Relaxed structures from a DFT study of N on O's site in amorphous InGaZnO4 of low density (4.75 g/cm³)

They can include metastable forms and reference structures, such as a clean host or a free molecule. Learned potentials proposed many of the starting structures, and made any amorphous part.

A periodic cell (Ga24In24NO95Zn24, charge +1), relaxed in r2SCAN:
168
Lattice="13.9141 0 0 0 13.9141 0 0 0 13.9141" pbc="T T T"
O 12.064 2.294 0.032
O 6.154 9.018 0.112
Zn 2.253 10.48 0.138
O 3.723 5.775 0.257
O 10.985 8.8 0.272
Zn 4.858 1.493 0.382
O 6.894 1.586 0.461
In 7.261 7.238 0.498
O 6.666 12.335 0.544
In 11.005 10.944 0.648
O 4.104 13.665 0.573
In 13.091 8.475 0.796
N 0.373 5.893 1.008
O 8.912 10.73 1.04
O 13.047 10.522 1.137
Zn 9.348 4.885 1.243
O 0.89 7.349 1.311
O 11.308 4.459 1.418
O 4.953 3.195 1.532
Zn 2.3 5.901 1.469
Ga 5.2 12.602 1.59
O 8.926 6.697 1.678
Zn 5.339 8.983 1.815
O 11.112 0.566 2
O 1.997 10.705 2.019
Zn 6.776 2.644 2.075
Zn 10.303 7.955 2.05
Zn 12.756 5.617 2.19
In 11.608 2.559 2.351
O 6.244 7.286 2.406
O 8.056 4.163 2.509
O 12.148 7.521 2.465
O 4.931 10.92 2.637
O 10.765 11.739 2.693
O 3.803 8.408 2.8
In 0.107 11.179 2.827
Ga 9.094 10.881 2.856
Zn 4.251 4.004 3.089
O 2.972 5.526 3.199
Zn 7.589 6.054 3.166
O 9.636 9.219 3.348
Ga 3.248 10.088 3.253
O 13.462 13.088 3.286
Ga 11.577 13.247 3.284
O 5.619 13.382 3.254
O 13.371 2.489 3.4
O 7.064 2.026 3.898
O 10.158 2.647 3.93
In 4.713 6.922 3.965
O 7.86 11.492 4.038
Ga 6.044 11.741 3.997
Ga 8.443 3.278 4.102
O 12.488 5.241 4.062
O 5.711 5.087 4.244
Zn 12.598 7.165 4.427
O 3.969 2.784 4.576
O 13.794 10.18 4.598
In 13.652 0.836 4.735
In 5.377 1.183 4.741
Ga 1.846 5.812 4.697
O 8.484 6.73 4.695
O 0.712 7.262 4.669
Ga 13.256 3.792 4.799
O 11.659 0.096 4.953
O 2.715 9.851 4.966
O 1.079 4.258 5.221
In 9.527 8.38 5.203
Ga 1.113 8.948 5.226
O 5.438 11.008 5.567
O 1.464 1.112 5.692
O 8.266 4.148 5.679
O 3.399 6.124 5.673
O 11.466 7.978 5.729
In 10.729 1.785 5.753
Zn 2.24 2.807 5.782
O 4.322 13.681 5.764
O 5.743 7.497 5.865
O 12.608 2.56 6.009
In 4.724 4.301 5.975
Zn 8.362 11.461 5.975
Zn 13.83 11.41 6.217
In 7.373 6.063 6.254
O 8.181 9.508 6.359
O 1.571 12.207 6.449
Ga 5.333 12.527 6.74
Zn 2.566 13.826 6.694
O 5.755 2.075 6.789
In 6.002 9.359 6.76
O 9.803 12.338 6.828
O 7.105 12.827 6.796
O 9.089 1.484 6.894
Zn 4.037 7.161 7.117
O 1.095 9.14 7.065
In 7.572 2.945 7.176
Zn 12.015 8.931 7.228
In 2.716 10.645 7.189
O 3.323 3.469 7.281
O 12.472 10.819 7.284
O 6.139 4.833 7.47
O 4.033 9.063 7.613
O 8.602 6.806 7.838
O 4.214 11.886 8.027
In 8.633 13.667 7.97
Ga 4.378 2.231 8.109
Zn 8.549 8.754 8.272
O 3.45 0.704 8.409
In 10.911 11.524 8.375
O 10.328 9.374 8.542
O 8.671 3.726 8.723
O 6.77 9.437 8.723
O 4.141 6.629 8.934
Ga 0.655 9.191 8.872
O 12.894 8.501 8.985
Ga 8.688 5.536 9.145
O 1.563 10.803 9.178
O 7.711 0.809 9.569
O 5.176 2.983 9.633
In 5.33 5.151 9.62
Zn 3.621 8.327 9.552
O 9.755 12.814 9.573
O 6.181 12.23 9.747
In 4.26 13.235 9.675
Ga 11.524 9.185 10.01
Ga 5.94 10.427 9.997
Zn 8.18 2.57 10.093
O 1.709 8.277 10.081
O 7.203 5.759 10.238
O 11.623 10.956 10.396
O 4.138 9.969 10.518
O 9.825 5.34 10.595
Ga 2.426 10.848 10.789
Ga 7.106 13.451 10.768
O 3.049 12.546 11.197
O 5.468 0.379 11.262
Ga 5.508 2.248 11.309
Zn 11.359 6.123 11.273
O 11.058 7.983 11.28
In 10.076 11.984 11.436
O 4.684 5.267 11.648
O 7.235 3.028 11.675
O 6.378 10.022 11.731
Ga 1.434 8.242 11.906
In 8.195 5.353 12.019
O 1.62 6.263 12.046
O 8.05 12.624 12.088
O 1.564 10.116 12.292
O 9.345 10.212 12.309
Ga 3.423 6.296 12.427
O 3.489 8.145 12.43
O 12.439 5.124 12.492
Ga 9.949 8.531 12.642
Ga 4.794 9.479 12.557
O 13.658 7.884 12.742
O 4.477 2.585 12.751
O 8.61 7.318 12.787
Zn 3.942 12.752 12.84
Ga 0.086 6.043 13.051
O 9.257 0.912 13.199
O 11.2 12.479 13.167
Zn 8.272 2.535 13.284
O 9.554 4.095 13.296
In 7.534 10.76 13.326
Ga 11.429 3.932 13.504
O 4.073 10.894 13.543
In 5.123 4.357 13.624
O 6.97 5.27 13.734
In 11.113 0.486 13.843
Zn 7.751 13.787 13.834

A periodic cell (Ga24In24NO95Zn24, charge +1), relaxed in HSE06:
168
Lattice="13.9141 0 0 0 13.9141 0 0 0 13.9141" pbc="T T T"
O 6.168 9.01 0.12
Zn 2.245 10.46 0.143
O 3.67 5.735 0.238
O 10.977 8.835 0.258
Zn 4.85 1.502 0.378
O 6.887 1.581 0.466
In 7.258 7.226 0.49
O 6.651 12.326 0.536
O 4.104 13.663 0.582
In 11.024 10.964 0.654
In 13.075 8.474 0.797
N 0.349 5.91 1.001
O 8.931 10.8 1.02
Zn 9.359 4.878 1.244
O 13.049 10.51 1.162
O 0.851 7.328 1.305
O 11.311 4.414 1.411
O 4.947 3.209 1.526
Zn 2.265 5.857 1.472
Ga 5.207 12.614 1.602
O 8.925 6.691 1.663
Zn 5.373 8.987 1.836
O 11.169 0.562 1.978
Zn 10.286 7.975 2.028
O 2.004 10.698 2.03
Zn 6.767 2.654 2.072
Zn 12.729 5.613 2.186
In 11.617 2.544 2.354
O 6.249 7.269 2.398
O 12.125 7.518 2.448
O 8.067 4.156 2.51
O 4.941 10.93 2.651
O 10.779 11.752 2.695
O 3.839 8.419 2.832
Ga 9.099 10.913 2.84
In 0.128 11.183 2.83
Zn 4.237 4.002 3.094
O 2.953 5.525 3.203
Zn 7.606 6.057 3.162
O 9.594 9.235 3.319
Ga 3.262 10.092 3.261
O 13.487 13.085 3.289
Ga 11.607 13.251 3.275
O 5.624 13.386 3.262
O 13.368 2.501 3.408
O 7.059 2.024 3.896
O 10.159 2.619 3.925
In 4.722 6.917 3.969
O 7.874 11.517 4.035
Ga 6.058 11.752 4.004
Ga 8.447 3.262 4.093
O 12.489 5.248 4.067
O 5.69 5.086 4.244
Zn 12.59 7.17 4.427
O 3.977 2.784 4.587
O 13.812 10.194 4.595
In 13.668 0.852 4.721
Ga 1.846 5.824 4.707
O 8.476 6.737 4.705
O 0.714 7.275 4.687
In 5.378 1.197 4.752
Ga 13.254 3.806 4.81
O 11.688 0.113 4.936
O 2.714 9.872 4.965
O 1.074 4.273 5.231
In 9.507 8.398 5.168
Ga 1.123 8.962 5.231
O 5.482 11.021 5.582
O 1.464 1.113 5.688
In 10.743 1.781 5.748
O 8.264 4.144 5.66
O 3.406 6.131 5.668
O 11.438 8.012 5.704
Zn 2.233 2.817 5.794
O 4.353 13.688 5.773
O 5.755 7.505 5.865
O 12.601 2.574 6.009
In 4.725 4.308 5.975
Zn 8.364 11.472 5.988
Zn 13.834 11.404 6.225
In 7.379 6.063 6.258
O 8.185 9.507 6.352
O 1.574 12.203 6.485
Zn 2.576 13.822 6.689
O 5.772 2.082 6.797
In 6.005 9.36 6.762
Ga 5.354 12.534 6.757
O 7.123 12.825 6.847
O 9.115 1.487 6.896
O 9.817 12.33 6.851
Zn 4.054 7.165 7.114
O 1.106 9.149 7.069
In 7.588 2.943 7.154
Zn 11.983 8.936 7.23
In 2.717 10.651 7.214
O 3.337 3.47 7.277
O 12.477 10.819 7.301
O 6.14 4.841 7.45
O 4.038 9.072 7.606
O 8.586 6.793 7.853
O 4.208 11.907 8.025
In 8.674 13.671 7.978
Ga 4.391 2.24 8.111
Zn 8.548 8.749 8.263
O 3.471 0.712 8.415
In 10.934 11.528 8.393
O 10.324 9.384 8.552
O 8.654 3.716 8.714
O 6.768 9.454 8.717
O 4.155 6.63 8.928
Ga 0.645 9.182 8.866
O 12.885 8.495 8.98
Ga 8.67 5.517 9.148
O 1.561 10.784 9.191
Zn 3.599 8.321 9.544
O 7.739 0.78 9.571
O 5.17 3.004 9.634
In 5.322 5.157 9.63
O 9.815 12.837 9.582
In 4.244 13.238 9.683
O 6.146 12.218 9.78
Ga 11.521 9.177 10.009
Ga 5.93 10.415 10.007
Zn 8.2 2.544 10.085
O 1.69 8.264 10.077
O 7.195 5.734 10.249
O 11.618 10.94 10.41
O 4.128 9.954 10.522
O 9.811 5.327 10.591
Ga 2.422 10.84 10.798
Ga 7.091 13.446 10.765
O 5.467 0.398 11.23
Zn 11.356 6.112 11.243
O 3.043 12.538 11.201
Ga 5.512 2.257 11.3
O 11.051 7.976 11.278
In 10.078 11.977 11.437
O 4.655 5.267 11.642
O 7.247 3.004 11.661
O 6.362 10.014 11.742
Ga 1.414 8.235 11.899
In 8.2 5.357 12.022
O 1.592 6.261 12.035
O 8.051 12.632 12.08
O 1.555 10.102 12.291
O 9.317 10.208 12.281
Ga 3.391 6.284 12.42
O 3.481 8.131 12.435
O 12.425 5.117 12.484
Ga 9.943 8.54 12.631
Ga 4.787 9.461 12.565
O 4.487 2.593 12.743
O 8.621 7.311 12.796
O 13.649 7.881 12.754
Zn 3.913 12.731 12.862
Ga 0.066 6.038 13.046
O 9.27 0.903 13.25
O 11.209 12.477 13.16
Zn 8.269 2.515 13.272
O 9.55 4.091 13.296
In 7.533 10.768 13.315
Ga 11.426 3.911 13.487
O 4.055 10.872 13.539
In 5.102 4.364 13.615
O 6.941 5.283 13.702
In 11.138 0.484 13.824
O 12.081 2.281 13.898
Zn 7.755 13.78 13.854

A periodic cell (Ga24In24NO95Zn24, net moment 1 μB), relaxed in r2SCAN:
168
Lattice="13.9141 0 0 0 13.9141 0 0 0 13.9141" pbc="T T T"
O 12.036 2.25 0.047
O 6.264 9.034 0.116
O 11.041 8.817 0.241
O 3.673 5.906 0.255
Zn 2.269 9.841 0.313
Zn 4.805 1.428 0.358
O 6.821 1.569 0.505
In 7.299 7.223 0.533
O 6.633 12.324 0.542
O 4.063 13.584 0.613
In 11.073 10.942 0.669
In 13.247 8.483 0.756
O 1.409 8.229 0.898
N 0.398 5.594 0.98
O 8.966 10.835 1.019
O 13.086 10.536 1.149
Zn 9.351 4.867 1.285
O 11.291 4.42 1.425
Zn 2.184 6.462 1.405
O 4.861 3.192 1.553
O 8.973 6.685 1.714
Ga 5.219 12.622 1.655
Zn 5.407 9.062 1.815
O 11.127 0.526 2.033
Zn 10.396 7.936 1.981
Zn 6.682 2.679 2.097
O 2.134 10.904 2.095
Zn 12.796 5.55 2.16
In 11.601 2.526 2.358
O 6.285 7.342 2.425
O 12.274 7.487 2.368
O 8.014 4.169 2.513
O 5.026 10.942 2.679
O 10.819 11.711 2.739
O 3.852 8.484 2.781
Ga 9.134 10.887 2.843
In 0.218 11.229 2.793
Zn 4.121 4.099 3.05
O 2.924 5.689 3.096
Zn 7.574 6.058 3.191
O 9.65 9.191 3.265
Ga 3.299 10.158 3.294
O 13.488 13.098 3.343
Ga 11.608 13.225 3.332
O 5.651 13.417 3.298
O 13.364 2.49 3.412
O 7.029 2.044 3.905
O 10.135 2.648 3.925
O 12.488 5.26 4.041
In 4.709 6.976 3.952
O 7.92 11.504 4.047
Ga 6.109 11.779 4.039
Ga 8.415 3.278 4.1
O 5.659 5.115 4.202
Zn 12.626 7.189 4.377
O 3.932 2.844 4.557
Ga 1.852 5.846 4.634
O 0.725 7.304 4.588
O 13.845 10.209 4.561
O 8.496 6.715 4.713
In 13.662 0.853 4.766
In 5.334 1.227 4.757
Ga 13.259 3.816 4.788
O 11.668 0.121 4.983
O 2.782 9.836 5
In 9.52 8.395 5.141
O 1.092 4.286 5.178
Ga 1.155 8.975 5.191
O 5.476 11.059 5.596
O 8.244 4.154 5.675
O 3.377 6.155 5.665
O 11.471 8.009 5.653
O 1.456 1.127 5.759
In 10.724 1.816 5.757
Zn 2.234 2.828 5.785
O 4.314 13.717 5.803
O 5.749 7.5 5.855
O 12.599 2.609 6.016
In 4.698 4.352 5.964
Zn 8.368 11.468 6.007
Zn 13.863 11.412 6.178
In 7.37 6.084 6.277
O 8.186 9.507 6.322
O 1.592 12.199 6.5
O 5.747 2.064 6.799
In 5.993 9.365 6.752
O 9.813 12.357 6.836
Ga 5.337 12.567 6.786
O 7.119 12.85 6.823
Zn 2.566 13.824 6.762
O 9.094 1.512 6.91
O 1.1 9.115 7.03
Zn 3.963 7.219 7.133
In 7.551 2.959 7.181
Zn 12.012 8.955 7.166
O 12.48 10.836 7.231
O 3.329 3.468 7.283
In 2.729 10.631 7.257
O 6.126 4.837 7.458
O 4.068 9.082 7.601
O 8.583 6.817 7.876
In 8.658 13.687 7.991
Ga 4.373 2.219 8.117
O 4.187 11.949 8.057
Zn 8.547 8.777 8.247
In 10.953 11.544 8.362
O 3.43 0.712 8.484
O 10.329 9.399 8.477
O 8.623 3.75 8.74
O 6.799 9.504 8.701
Ga 0.655 9.118 8.822
O 4.11 6.608 8.922
O 12.866 8.479 8.927
Ga 8.646 5.553 9.191
O 1.532 10.725 9.204
O 7.764 0.814 9.598
O 5.199 2.981 9.621
In 5.293 5.139 9.625
O 9.843 12.854 9.571
Zn 3.656 8.186 9.848
O 6.164 12.274 9.751
In 4.207 13.225 9.783
O 1.626 8.104 10.008
Ga 11.495 9.158 9.953
Ga 5.908 10.464 9.963
Zn 8.14 2.591 10.112
O 7.151 5.776 10.273
O 4.125 10.024 10.396
O 11.626 10.918 10.384
O 9.779 5.315 10.638
Ga 2.413 10.742 10.816
Ga 7.084 13.482 10.786
O 5.47 0.439 11.238
O 10.977 7.958 11.202
Ga 5.462 2.298 11.332
Zn 11.327 6.109 11.313
O 3.003 12.449 11.301
In 10.085 11.967 11.421
O 4.561 5.079 11.628
O 7.211 3.046 11.705
O 6.374 10.12 11.714
Ga 1.116 8.124 11.775
O 3.95 7.967 11.957
In 8.144 5.327 12.053
O 1.592 6.282 12.082
O 8.07 12.652 12.084
O 1.581 9.858 12.241
O 9.336 10.192 12.272
O 12.398 5.005 12.447
Ga 3.421 6.279 12.383
Ga 9.968 8.526 12.637
Ga 4.914 9.387 12.57
O 13.426 7.672 12.681
O 4.432 2.569 12.789
O 8.656 7.281 12.83
Zn 3.723 12.455 13.045
Ga 0.047 5.892 13.07
O 11.214 12.464 13.153
O 9.217 0.925 13.311
Zn 8.197 2.529 13.335
O 9.503 4.07 13.337
In 7.571 10.789 13.313
Ga 11.377 3.876 13.509
O 3.966 10.593 13.62
In 5.006 4.378 13.681
O 6.881 5.288 13.741
In 11.082 0.445 13.877
Zn 7.719 13.781 13.873

A periodic cell (Ga24In24NO95Zn24, net moment 1 μB), relaxed in HSE06:
168
Lattice="13.9141 0 0 0 13.9141 0 0 0 13.9141" pbc="T T T"
O 6.276 9.028 0.126
O 3.644 5.872 0.246
O 11.036 8.842 0.233
Zn 2.255 9.832 0.318
Zn 4.798 1.439 0.356
O 6.82 1.568 0.505
In 7.299 7.214 0.524
O 6.637 12.314 0.546
O 4.072 13.581 0.611
In 11.083 10.954 0.669
In 13.245 8.485 0.77
O 1.395 8.221 0.907
N 0.373 5.579 0.972
O 8.979 10.857 1.006
O 13.082 10.529 1.174
Zn 9.355 4.861 1.276
O 11.288 4.376 1.416
Zn 2.17 6.444 1.41
O 4.861 3.206 1.545
O 8.977 6.683 1.695
Ga 5.227 12.629 1.657
Zn 5.445 9.065 1.845
O 11.17 0.53 2.007
Zn 10.387 7.958 1.966
Zn 6.678 2.683 2.093
O 2.135 10.9 2.105
Zn 12.762 5.541 2.164
In 11.605 2.514 2.363
O 6.295 7.326 2.416
O 12.264 7.483 2.356
O 8.025 4.165 2.514
O 5.035 10.952 2.686
O 10.82 11.732 2.726
O 3.889 8.493 2.814
Ga 9.139 10.907 2.829
In 0.231 11.234 2.796
Zn 4.113 4.1 3.054
O 2.912 5.695 3.11
Zn 7.602 6.066 3.184
O 9.635 9.207 3.255
Ga 3.31 10.162 3.297
O 13.504 13.101 3.334
Ga 11.629 13.233 3.315
O 5.653 13.423 3.297
O 13.357 2.501 3.42
O 7.022 2.043 3.904
O 10.133 2.623 3.922
In 4.72 6.973 3.961
O 7.932 11.524 4.039
Ga 6.122 11.794 4.037
Ga 8.418 3.264 4.092
O 12.484 5.262 4.052
O 5.637 5.116 4.207
Zn 12.623 7.19 4.384
O 3.938 2.845 4.566
O 0.726 7.316 4.613
O 13.856 10.224 4.56
In 13.673 0.863 4.747
Ga 1.853 5.859 4.652
O 8.493 6.724 4.723
In 5.334 1.242 4.768
Ga 13.258 3.826 4.802
O 11.689 0.139 4.959
O 2.771 9.864 4.993
In 9.508 8.408 5.12
O 1.087 4.299 5.187
Ga 1.161 8.991 5.196
O 11.449 8.03 5.64
O 5.52 11.076 5.602
O 1.452 1.126 5.747
O 8.24 4.152 5.657
O 3.382 6.164 5.672
In 10.735 1.811 5.752
Zn 2.227 2.833 5.791
O 5.765 7.509 5.849
O 4.338 13.725 5.807
O 12.59 2.619 6.017
In 4.69 4.365 5.965
Zn 8.368 11.484 6.013
Zn 13.862 11.402 6.193
In 7.369 6.084 6.276
O 8.194 9.511 6.316
O 1.587 12.195 6.537
In 6.001 9.371 6.744
O 5.762 2.065 6.809
Ga 5.353 12.574 6.795
Zn 2.571 13.821 6.755
O 9.116 1.517 6.912
O 9.823 12.354 6.858
O 7.132 12.852 6.866
O 1.107 9.123 7.034
Zn 3.971 7.236 7.141
In 7.562 2.96 7.157
Zn 11.985 8.956 7.173
O 12.474 10.834 7.247
O 3.339 3.467 7.277
In 2.729 10.639 7.28
O 6.124 4.843 7.438
O 4.079 9.105 7.558
O 8.564 6.804 7.881
O 4.181 11.973 8.049
In 8.691 13.692 7.996
Ga 4.381 2.225 8.118
Zn 8.541 8.77 8.241
In 10.963 11.543 8.377
O 3.442 0.721 8.489
O 10.322 9.403 8.492
O 8.603 3.739 8.729
O 6.794 9.513 8.694
Ga 0.649 9.105 8.819
O 4.124 6.616 8.926
O 12.859 8.474 8.928
Ga 8.625 5.535 9.185
O 1.529 10.704 9.213
O 7.785 0.785 9.602
O 5.187 2.998 9.623
In 5.283 5.141 9.635
O 9.883 12.865 9.58
O 6.129 12.256 9.782
In 4.194 13.228 9.783
Zn 3.632 8.155 9.893
O 1.601 8.09 10.018
Ga 11.492 9.152 9.954
Ga 5.894 10.445 9.97
Zn 8.156 2.564 10.102
O 7.142 5.755 10.277
O 4.113 10.002 10.387
O 11.62 10.906 10.393
O 9.762 5.308 10.627
Ga 2.412 10.733 10.819
Ga 7.071 13.469 10.78
O 5.468 0.449 11.21
O 10.982 7.954 11.208
Ga 5.465 2.3 11.322
Zn 11.319 6.096 11.28
O 3.002 12.441 11.296
In 10.088 11.962 11.421
O 4.537 5.082 11.623
O 7.218 3.029 11.689
O 6.359 10.111 11.725
Ga 1.091 8.124 11.783
In 8.147 5.335 12.049
O 3.951 7.955 11.983
O 1.572 6.283 12.083
O 8.07 12.655 12.078
O 1.571 9.851 12.237
O 9.32 10.191 12.254
O 12.387 5 12.437
Ga 3.398 6.269 12.387
Ga 9.966 8.534 12.631
Ga 4.918 9.372 12.595
O 13.421 7.669 12.706
O 4.443 2.577 12.78
O 8.661 7.28 12.83
Ga 0.031 5.884 13.062
Zn 3.702 12.441 13.054
O 11.216 12.464 13.149
O 9.232 0.917 13.345
Zn 8.2 2.511 13.314
O 9.504 4.068 13.328
In 7.573 10.796 13.303
Ga 11.376 3.857 13.493
O 3.954 10.579 13.617
In 4.997 4.38 13.67
O 6.863 5.301 13.71
In 11.104 0.446 13.855
O 12.053 2.238 13.911
Zn 7.725 13.778 13.89

A periodic cell (Ga24In24NO95Zn24, charge -1), relaxed in r2SCAN:
168
Lattice="13.9141 0 0 0 13.9141 0 0 0 13.9141" pbc="T T T"
O 12.015 2.202 0.059
O 6.271 9.031 0.135
O 10.986 8.725 0.241
O 3.616 5.872 0.269
Zn 2.311 9.935 0.29
Zn 4.818 1.421 0.366
O 6.828 1.554 0.515
In 7.261 7.179 0.515
O 6.632 12.301 0.545
O 4.061 13.585 0.583
In 11.154 10.816 0.666
In 13.379 8.207 0.887
O 1.566 8.35 0.919
N 0.189 5.943 0.988
O 9.021 10.911 0.982
O 13.126 10.342 1.168
Zn 9.34 4.836 1.284
O 11.257 4.361 1.448
Zn 2.078 6.463 1.379
O 4.842 3.173 1.547
Ga 5.188 12.59 1.625
O 8.931 6.648 1.697
Zn 5.421 9.041 1.841
Zn 10.346 7.919 1.983
O 11.136 0.461 2.052
Zn 6.669 2.684 2.095
O 2.183 11.002 2.131
Zn 12.739 5.526 2.215
In 11.594 2.472 2.358
O 6.256 7.288 2.407
O 8.01 4.143 2.523
O 12.148 7.515 2.526
O 5.047 10.933 2.667
O 3.887 8.503 2.845
Ga 9.144 10.907 2.808
In 0.223 11.146 2.769
O 10.883 11.614 2.761
Zn 4.084 4.092 3.033
O 2.893 5.678 3.083
Zn 7.571 6.042 3.186
O 9.487 9.171 3.222
Ga 3.301 10.173 3.309
O 13.512 13.033 3.339
Ga 11.637 13.152 3.335
O 5.628 13.416 3.262
O 13.354 2.435 3.423
O 7.019 2.023 3.901
O 10.124 2.581 3.93
In 4.691 6.945 3.951
O 7.952 11.57 4.022
Ga 6.133 11.791 4.004
Ga 8.416 3.243 4.1
O 12.438 5.202 4.097
O 5.638 5.085 4.194
Zn 12.575 7.146 4.425
O 3.915 2.827 4.545
Ga 1.831 5.821 4.625
O 0.695 7.269 4.615
O 13.831 10.174 4.566
In 5.316 1.212 4.731
O 8.489 6.69 4.715
In 13.675 0.794 4.757
Ga 13.246 3.762 4.801
O 11.684 0.052 4.988
O 2.753 9.837 5.008
In 9.502 8.39 5.105
O 1.078 4.256 5.176
Ga 1.141 8.942 5.195
O 5.505 11.048 5.557
O 8.239 4.128 5.67
O 3.359 6.134 5.665
O 11.423 7.991 5.697
O 1.461 1.103 5.752
In 10.728 1.744 5.752
Zn 2.228 2.807 5.776
O 4.311 13.694 5.778
O 5.75 7.472 5.852
O 12.599 2.542 6.028
In 4.685 4.338 5.956
Zn 8.377 11.465 5.986
Zn 13.851 11.393 6.153
In 7.364 6.057 6.28
O 8.186 9.505 6.31
O 1.576 12.188 6.496
In 6.002 9.35 6.731
Ga 5.347 12.546 6.749
O 5.74 2.035 6.789
O 7.126 12.841 6.812
Zn 2.571 13.799 6.752
O 9.095 1.477 6.914
O 9.817 12.333 6.853
O 1.104 9.078 7.034
Zn 3.955 7.214 7.125
In 7.545 2.926 7.168
Zn 11.994 8.947 7.185
In 2.722 10.613 7.236
O 12.489 10.824 7.245
O 3.322 3.449 7.279
O 6.114 4.807 7.454
O 4.079 9.078 7.56
O 8.564 6.793 7.886
O 4.195 11.934 8.019
In 8.659 13.655 8.005
Ga 4.373 2.203 8.108
Zn 8.555 8.757 8.237
In 10.961 11.521 8.381
O 3.433 0.693 8.468
O 10.328 9.39 8.494
O 8.616 3.723 8.723
O 6.805 9.477 8.689
Ga 0.656 9.111 8.822
O 4.106 6.605 8.914
O 12.867 8.467 8.937
Ga 8.622 5.524 9.195
O 1.533 10.728 9.172
O 7.769 0.789 9.604
O 5.188 2.955 9.625
In 5.255 5.118 9.638
O 9.851 12.827 9.593
O 6.191 12.246 9.731
In 4.237 13.199 9.742
Zn 3.657 8.16 9.883
O 1.635 8.123 10.019
Ga 11.494 9.125 9.976
Ga 5.922 10.435 9.957
Zn 8.149 2.571 10.103
O 7.125 5.721 10.276
O 4.134 10.017 10.357
O 11.641 10.886 10.398
O 9.754 5.26 10.636
Ga 2.428 10.742 10.778
Ga 7.1 13.446 10.79
O 5.478 0.397 11.233
O 10.892 7.903 11.159
O 3.01 12.46 11.249
Ga 5.475 2.256 11.328
Zn 11.301 6.073 11.315
In 10.102 11.923 11.445
O 4.495 5.078 11.626
O 7.221 2.995 11.703
O 6.379 10.117 11.715
Ga 1.068 8.17 11.78
O 4.017 7.954 11.962
In 8.127 5.279 12.057
O 1.565 6.328 12.098
O 8.088 12.632 12.091
O 1.62 9.893 12.213
O 9.317 10.142 12.24
O 12.369 4.974 12.435
Ga 3.38 6.301 12.408
O 13.381 7.737 12.608
Ga 9.94 8.473 12.638
Ga 4.93 9.393 12.593
O 4.435 2.536 12.775
O 8.6 7.244 12.804
Zn 3.751 12.499 12.978
Ga 13.906 5.935 13.085
O 11.256 12.394 13.172
O 9.228 0.884 13.349
Zn 8.211 2.492 13.344
O 9.497 4.036 13.338
In 7.591 10.774 13.315
Ga 11.384 3.849 13.527
O 4.014 10.659 13.597
In 4.95 4.363 13.664
O 6.841 5.242 13.729
In 11.091 0.374 13.897
Zn 7.728 13.752 13.908
